Relaxed surfaces of GdNiBC (P4/nmm)

Miller indices refer to the conventional cell with roughly a = 3.6 Å, c = 7.5 Å. A slab's termination, or an adsorbate's site, needn't be the most stable one. Unless it was free, the lattice is the bulk crystal's, which may come from another functional.

A (001) slab (4 B, 4 C, 4 Gd and 4 Ni atoms, net moment 28.1 μB), relaxed in r2SCAN:
16
Lattice="3.6156 0 0 0 3.6156 0 0 0 28.0407" pbc="T T F"
C 2.712 2.712 7.695
Gd 0.904 0.904 7.766
B 2.712 2.712 9.186
Ni 2.712 0.904 10.247
Ni 0.904 2.712 10.247
B 0.904 0.904 11.321
C 0.904 0.904 12.814
Gd 2.712 2.712 12.751
C 2.712 2.712 15.226
Gd 0.904 0.904 15.29
B 2.712 2.712 16.72
Ni 2.712 0.904 17.794
Ni 0.904 2.712 17.794
B 0.904 0.904 18.855
C 0.904 0.904 20.346
Gd 2.712 2.712 20.275

A (111) slab (10 B, 10 C, 10 Gd and 10 Ni atoms, net moment 70.3 μB), relaxed in r2SCAN:
40
Lattice="5.1132 0 0 2.5566 7.9604 0 0 0 26.7994" pbc="T T F"
B 2.557 7.729 7.963
Gd 2.557 1.075 8.141
C 5.113 1.196 8.1
Ni 3.794 6.294 8.712
Ni 6.433 6.294 8.712
C 2.557 3.402 8.895
Gd 5.113 3.528 8.897
B 2.557 4.792 9.396
B 5.113 6.966 10.082
Gd 5.113 0.326 10.603
C 2.557 0.417 10.59
Ni 3.831 5.466 11.009
Ni 6.395 5.466 11.009
C 5.113 2.682 11.303
Gd 2.557 2.712 11.368
B 5.113 4.074 11.843
B 2.557 6.101 12.544
Gd 5.113 7.443 12.985
C 2.557 7.515 13.027
Ni 3.838 4.676 13.4
Ni 6.388 4.676 13.4
C 2.557 1.837 13.773
Gd 5.113 1.909 13.815
B 2.557 3.251 14.256
B 5.113 5.278 14.956
Gd 2.557 6.64 15.432
C 5.113 6.67 15.496
Ni 1.282 3.886 15.791
Ni 3.831 3.886 15.791
C 5.113 0.974 16.21
Gd 2.557 1.066 16.196
B 5.113 2.386 16.718
B 2.557 4.56 17.404
Gd 5.113 5.823 17.902
C 2.557 5.95 17.905
Ni 1.32 3.058 18.087
Ni 3.794 3.058 18.087
C 2.557 0.196 18.7
Gd 5.113 0.316 18.658
B 2.557 1.623 18.836

A (110) slab (8 B, 8 C, 8 Gd and 8 Ni atoms, net moment 56.5 μB), relaxed in r2SCAN with the first 16 atoms held:
32
Lattice="5.1132 0 0 0 7.5387 0 0 0 24.3282" pbc="T T F"
B 0 1.069 10.247
Gd 2.557 2.502 10.247
C 0 2.561 10.247
Gd 0 5.036 10.247
C 2.557 4.978 10.247
B 2.557 6.47 10.247
Ni 1.278 0 11.525
Ni 3.835 0 11.525
B 2.557 1.069 12.803
Gd 0 2.502 12.803
C 2.557 2.561 12.803
C 0 4.978 12.803
Gd 2.557 5.036 12.803
B 0 6.47 12.803
Ni 1.278 0 14.082
Ni 3.835 0 14.082
C 2.557 2.567 7.632
C 0 4.972 7.632
Gd 0 2.471 7.693
Gd 2.557 5.068 7.693
B 2.557 1.142 7.887
B 0 6.397 7.887
Ni 1.278 0 8.972
Ni 3.835 0 8.972
B 0 1.167 15.414
Gd 2.557 2.496 15.383
C 0 2.636 15.359
C 2.557 4.902 15.359
Gd 0 5.043 15.383
B 2.557 6.372 15.414
Ni 1.278 0 16.425
Ni 3.835 0 16.425

A (112) slab (10 B, 10 C, 10 Gd and 10 Ni atoms, net moment 70.4 μB), relaxed in r2SCAN:
40
Lattice="5.1132 0 0 0 9.1091 0 0 0 24.7594" pbc="T T F"
C 0 3.511 7.807
Gd 2.557 3.62 7.837
B 0 7.692 7.948
Ni 1.274 6.16 8.297
Ni 3.84 6.16 8.297
Gd 2.557 8.873 8.493
C 0 9.017 8.473
B 0 4.64 8.726
C 2.557 1.97 9.713
Gd 0 1.969 9.764
B 2.557 6.446 9.818
Ni 1.298 4.766 10.348
Ni 3.815 4.766 10.348
B 2.557 3.144 10.67
Gd 0 7.557 10.657
C 2.557 7.684 10.676
C 0 0.559 11.938
Gd 2.557 0.586 11.995
B 0 4.95 11.985
Ni 1.3 3.369 12.38
Ni 3.813 3.369 12.38
B 0 1.788 12.774
C 0 6.179 12.821
Gd 2.557 6.151 12.765
B 2.557 3.594 14.089
C 2.557 8.162 14.083
Gd 0 8.289 14.102
Ni 1.298 1.971 14.412
Ni 3.815 1.971 14.412
B 2.557 0.291 14.941
Gd 0 4.768 14.996
C 2.557 4.768 15.046
B 0 2.098 16.033
C 0 6.829 16.286
Gd 2.557 6.974 16.266
Ni 1.274 0.578 16.463
Ni 3.84 0.578 16.463
B 0 8.154 16.811
Gd 2.557 3.118 16.923
C 0 3.226 16.953
